Relaxed structures from a DFT study of a vacancy of N next to interstitial H in BN (P63/mmc); at the measured lattice

They can include metastable forms, forms that only their symmetry keeps from distorting, and reference structures, such as a clean host or a free molecule. Many lattices were held, and may come from another functional. Learned potentials proposed many of the starting structures, and made any amorphous part.

A supercell with the defect (48 B, 1 H and 47 N atoms), relaxed in r2SCAN:
96
Lattice="7.512 0 6.661 -7.512 0 6.661 0 -8.6741 -6.661" pbc="T T T"
N 1.218 -7.97 -4.981
B -0.027 -7.241 -4.982
B -1.249 -7.939 -1.684
B 1.255 -7.939 -1.678
B 3.76 -7.938 -1.668
N -2.501 -7.215 -1.667
N 0.003 -7.216 -1.69
N 2.508 -7.215 -1.676
B -2.502 -5.77 -1.653
B 0.003 -5.77 -1.681
B 2.507 -5.77 -1.67
N -1.249 -5.047 -1.681
N 1.256 -5.047 -1.675
N 0.005 -2.878 -1.676
B -3.754 -7.937 -1.647
B -0.142 -7.092 1.48
B -1.225 -5.236 1.485
N 3.727 -7.956 1.641
N -1.303 -7.936 1.568
N 1.164 -7.837 1.567
B -2.57 -7.251 1.597
N -2.537 -5.812 1.58
N 5.009 -5.788 1.645
B -3.781 -5.066 1.642
N -1.214 -3.742 1.574
N -3.769 -3.622 1.638
B -2.484 -2.959 1.611
N -2.511 -1.492 1.628
N 2.486 -1.455 1.638
B -1.268 -0.754 1.642
N -3.803 -7.966 1.653
N 6.236 -7.974 1.66
B -5.049 -7.238 1.676
B 2.474 -7.201 1.668
B 4.988 -7.238 1.653
N -5.033 -5.79 1.688
B -6.277 -5.057 1.69
B 3.769 -5.056 1.677
B 6.256 -5.058 1.668
N 3.763 -3.61 1.675
B 0.004 -2.946 1.674
B 2.508 -2.895 1.674
N -0.021 -1.487 1.651
B 1.226 -0.747 1.66
N 2.527 -5.771 1.779
N 1.27 -3.619 1.78
B 1.363 -5.008 2.148
H 0.634 -5.438 2.969
B -1.247 -7.936 5.029
N -2.499 -7.215 5.011
B -2.499 -5.769 5.032
N -3.751 -5.047 5.003
B -6.257 -3.602 4.989
B -3.752 -3.602 5.001
B 3.76 -3.6 5.05
B 6.264 -3.601 4.99
N -5.004 -2.878 4.991
N -2.499 -2.879 5.008
N 5.013 -2.878 5.004
B -5.005 -1.433 4.996
B -2.501 -1.434 4.992
B 0.004 -1.434 5.015
B 2.508 -1.433 5.019
B 5.012 -1.432 4.997
N -6.256 -0.708 5.008
N -3.752 -0.709 4.991
N -1.248 -0.711 4.985
N 1.256 -0.71 5.002
N 3.76 -0.71 4.994
B 1.255 -7.937 5.059
N 0.005 -7.213 5.087
N 2.508 -7.214 5.074
B 0.007 -5.767 5.149
B 2.507 -5.768 5.136
N -1.245 -5.047 5.088
N 3.76 -5.046 5.065
B -1.247 -3.602 5.06
B 1.257 -3.602 5.138
N 0.006 -2.879 5.073
N 2.509 -2.878 5.071
N 1.261 -5.043 5.242
N -1.254 -3.606 8.33
N 1.24 -3.604 8.344
B -2.505 -2.885 8.325
B -0.007 -2.873 8.328
B 2.487 -2.871 8.317
N -2.52 -1.44 8.315
N -0.019 -1.417 8.297
N 2.467 -1.412 8.297
B -3.781 -0.734 8.308
B -1.275 -0.709 8.286
B 1.206 -0.65 8.273
B 3.743 -0.735 8.292
N -0.014 -5.789 8.351
B 0.004 -1.432 11.658
N -1.247 -0.708 11.658

A supercell with the defect (48 B, 1 H and 47 N atoms), relaxed in HSE06:
96
Lattice="7.512 0 6.661 -7.512 0 6.661 0 -8.6741 -6.661" pbc="T T T"
N 1.216 -7.97 -4.985
B -0.029 -7.241 -4.986
B -1.248 -7.939 -1.674
B 1.256 -7.939 -1.668
B 3.761 -7.938 -1.663
N -2.5 -7.216 -1.66
N 0.004 -7.216 -1.678
N 2.509 -7.215 -1.669
B 0.005 -5.77 -1.67
B 2.508 -5.77 -1.665
N -1.248 -5.047 -1.669
N 1.257 -5.047 -1.669
N 0.006 -2.878 -1.669
B -3.753 -7.938 -1.645
B -2.5 -5.77 -1.646
B -0.148 -7.092 1.488
B -1.229 -5.24 1.494
N 3.726 -7.956 1.643
N -1.306 -7.937 1.574
N 1.16 -7.836 1.573
B -2.572 -7.251 1.599
N -2.541 -5.813 1.584
N 5.01 -5.788 1.643
B -3.784 -5.066 1.641
N -1.216 -3.744 1.581
N -3.77 -3.622 1.638
B -2.485 -2.96 1.615
N -2.513 -1.492 1.632
N 2.485 -1.454 1.637
B -1.27 -0.754 1.644
N -3.806 -7.966 1.651
N 6.234 -7.974 1.659
B -5.051 -7.239 1.671
B 2.472 -7.201 1.667
B 4.987 -7.238 1.652
N -5.035 -5.79 1.68
B 3.771 -5.055 1.671
B 6.256 -5.058 1.663
N 3.764 -3.61 1.67
B 0.003 -2.947 1.675
B 2.509 -2.893 1.669
N -0.022 -1.488 1.652
B 1.224 -0.747 1.659
N 2.53 -5.77 1.769
N 1.271 -3.616 1.772
B 1.368 -5.004 2.136
H 0.637 -5.436 2.954
B -1.246 -7.937 5.027
N -2.498 -7.215 5.011
B -2.497 -5.77 5.029
N -3.75 -5.047 5.004
B -6.256 -3.602 4.994
B -3.751 -3.602 5.002
B 6.265 -3.601 4.998
N -5.002 -2.879 4.994
N -2.498 -2.879 5.009
N 5.014 -2.878 5.01
B -5.004 -1.433 4.999
B -2.5 -1.434 4.996
B 0.005 -1.434 5.019
B 2.509 -1.433 5.023
B 5.013 -1.432 5.002
N -6.255 -0.708 5.009
N -3.751 -0.71 4.995
N -1.247 -0.711 4.992
N 1.258 -0.71 5.008
N 3.762 -0.71 5
B 1.256 -7.937 5.053
N 0.006 -7.213 5.076
N 2.509 -7.214 5.068
B 0.009 -5.768 5.133
B 2.509 -5.768 5.125
N -1.244 -5.047 5.077
N 3.762 -5.046 5.064
B -1.246 -3.602 5.054
B 1.258 -3.602 5.128
B 3.762 -3.601 5.051
N 0.006 -2.879 5.07
N 2.51 -2.878 5.069
N 1.262 -5.044 5.22
N -0.015 -5.789 8.344
B 1.233 -5.057 8.343
N -1.254 -3.606 8.327
N 1.239 -3.603 8.338
B -2.506 -2.885 8.322
B -0.008 -2.873 8.324
B 2.485 -2.87 8.315
N -2.521 -1.44 8.314
N -0.02 -1.416 8.297
N 2.465 -1.411 8.299
B -3.782 -0.733 8.307
B -1.276 -0.71 8.288
B 3.741 -0.735 8.295
B 1.204 -0.649 8.276
B 0.005 -1.432 11.661
N -1.246 -0.708 11.661

A supercell with the defect (48 B, 1 H and 47 N atoms), relaxed in PBEsol:
96
Lattice="7.512 0 6.661 -7.512 0 6.661 0 -8.6741 -6.661" pbc="T T T"
N 1.217 -7.969 -4.983
B -0.029 -7.24 -4.984
B -1.247 -7.939 -1.678
B 1.258 -7.938 -1.675
B 3.762 -7.937 -1.667
N -2.498 -7.215 -1.66
N 0.006 -7.216 -1.685
N 2.511 -7.215 -1.676
B 0.006 -5.769 -1.675
B 2.51 -5.769 -1.671
N -1.246 -5.046 -1.674
N 1.259 -5.046 -1.675
N 0.008 -2.877 -1.676
B -3.751 -7.937 -1.641
B -2.499 -5.769 -1.645
N 1.161 -7.836 1.548
B -0.135 -7.081 1.462
B -1.212 -5.236 1.467
N -3.803 -7.966 1.647
N 3.725 -7.957 1.635
N -1.298 -7.93 1.555
B -2.568 -7.249 1.584
N -2.531 -5.809 1.565
N 5.003 -5.788 1.65
B -3.778 -5.066 1.628
N -1.215 -3.743 1.557
N -3.77 -3.621 1.621
B -2.483 -2.96 1.593
N -2.513 -1.493 1.615
N -0.023 -1.487 1.649
N 2.482 -1.458 1.646
B -1.27 -0.753 1.635
N 6.234 -7.973 1.656
B -5.049 -7.238 1.67
B 2.472 -7.205 1.663
B 4.985 -7.238 1.651
N -5.032 -5.789 1.678
B 3.759 -5.057 1.692
B 6.251 -5.058 1.668
N 3.758 -3.612 1.693
B 0 -2.945 1.673
B 2.5 -2.9 1.692
B 1.224 -0.747 1.662
N 2.514 -5.775 1.794
N 1.259 -3.626 1.8
B 1.331 -5.026 2.151
H 0.596 -5.461 2.993
B -1.244 -7.936 5.034
N -2.496 -7.214 5.014
B -2.496 -5.769 5.036
N -3.748 -5.046 5.004
B -6.254 -3.602 4.988
B -3.749 -3.601 5.002
B 6.267 -3.6 4.994
N -5.001 -2.878 4.99
N -2.496 -2.878 5.013
N 5.016 -2.877 5.008
B -5.002 -1.432 4.998
B -2.498 -1.433 4.996
B 0.007 -1.434 5.021
B 2.511 -1.433 5.024
B 5.015 -1.431 5
N -6.253 -0.707 5.012
N -3.749 -0.709 4.995
N -1.245 -0.71 4.99
N 1.259 -0.71 5.007
N 3.763 -0.709 4.997
B 1.258 -7.936 5.066
N 0.008 -7.212 5.092
N 2.511 -7.213 5.08
B 2.511 -5.767 5.142
N -1.243 -5.046 5.094
N 3.764 -5.045 5.073
B -1.245 -3.601 5.067
B 1.26 -3.601 5.145
B 3.763 -3.6 5.056
N 0.008 -2.878 5.082
N 2.512 -2.877 5.078
B 0.01 -5.767 5.151
N 1.264 -5.043 5.244
N -0.016 -5.788 8.348
B 1.234 -5.057 8.343
N -1.257 -3.606 8.331
N 1.239 -3.603 8.334
B -2.509 -2.885 8.332
B -0.009 -2.872 8.321
B 2.486 -2.87 8.303
N -2.521 -1.439 8.317
N -0.02 -1.416 8.286
N 2.464 -1.411 8.281
B -3.783 -0.735 8.309
B -1.274 -0.705 8.279
B 3.743 -0.736 8.279
B 1.205 -0.648 8.256
B 0.007 -1.431 11.66
N -1.244 -0.707 11.661

A supercell with the defect (48 B, 1 H and 47 N atoms), relaxed in RPBE:
96
Lattice="7.512 0 6.661 -7.512 0 6.661 0 -8.6741 -6.661" pbc="T T T"
N 1.218 -7.969 -4.975
B -0.028 -7.24 -4.976
B -3.753 -7.937 -1.653
B -1.249 -7.939 -1.69
B 1.256 -7.939 -1.679
B 3.76 -7.938 -1.676
N -2.5 -7.216 -1.673
N 0.004 -7.216 -1.688
N 2.509 -7.215 -1.677
B -2.501 -5.77 -1.652
B 0.004 -5.77 -1.673
B 2.508 -5.77 -1.666
N -1.248 -5.047 -1.677
N 1.257 -5.047 -1.663
N 0.005 -2.878 -1.677
B -0.14 -7.068 1.472
B -1.204 -5.246 1.479
N 3.726 -7.957 1.636
N -1.297 -7.928 1.569
N 1.16 -7.829 1.553
B -2.567 -7.249 1.603
N -2.528 -5.81 1.587
N 5.005 -5.788 1.647
N -1.21 -3.748 1.561
N -3.767 -3.62 1.641
B -2.48 -2.962 1.603
N -2.511 -1.494 1.619
N -0.021 -1.488 1.647
N 2.484 -1.458 1.639
B -1.268 -0.754 1.636
N -3.802 -7.966 1.662
N 6.235 -7.974 1.658
B -5.047 -7.238 1.687
B 2.472 -7.202 1.665
B 4.986 -7.238 1.651
N -5.029 -5.788 1.704
B -6.276 -5.056 1.703
B -3.775 -5.065 1.652
B 3.762 -5.056 1.687
B 6.254 -5.057 1.674
N 3.761 -3.611 1.684
B 0.002 -2.947 1.672
B 2.503 -2.9 1.683
B 1.225 -0.747 1.662
N 2.517 -5.773 1.793
N 1.263 -3.627 1.795
B 1.337 -5.023 2.159
H 0.607 -5.455 2.986
B -1.246 -7.936 5.017
N -2.498 -7.215 4.999
B -2.498 -5.769 5.026
N -3.75 -5.047 5.001
B -6.256 -3.602 4.993
B -3.751 -3.602 4.997
B 3.761 -3.601 5.05
B 6.265 -3.601 4.989
N -5.003 -2.878 4.988
N -2.498 -2.879 4.999
N 5.014 -2.878 4.998
B -5.004 -1.433 4.988
B -2.5 -1.434 4.98
B 0.005 -1.435 5.009
B 2.508 -1.434 5.015
B 5.013 -1.432 4.985
N -3.751 -0.709 4.979
N -1.247 -0.711 4.974
N 1.257 -0.711 4.996
N 3.761 -0.71 4.983
B 1.256 -7.937 5.055
N 0.006 -7.213 5.082
N 2.509 -7.214 5.074
B 0.008 -5.767 5.149
B 2.508 -5.768 5.142
N -1.245 -5.047 5.085
N 3.761 -5.046 5.069
B -1.247 -3.602 5.056
B 1.258 -3.602 5.144
N 0.006 -2.879 5.074
N 2.51 -2.878 5.073
N 1.262 -5.044 5.254
N -1.254 -3.605 8.338
B -2.506 -2.884 8.332
B -0.007 -2.871 8.335
B 2.488 -2.868 8.321
N -2.519 -1.437 8.32
N -0.018 -1.413 8.299
N 2.465 -1.409 8.293
B -3.782 -0.734 8.312
B -1.272 -0.703 8.289
B 3.744 -0.736 8.285
B 1.205 -0.643 8.266
N -0.014 -5.788 8.362
N 1.241 -3.602 8.356
B 0.005 -1.432 11.649
N -1.246 -0.708 11.643
N 1.257 -0.708 11.66
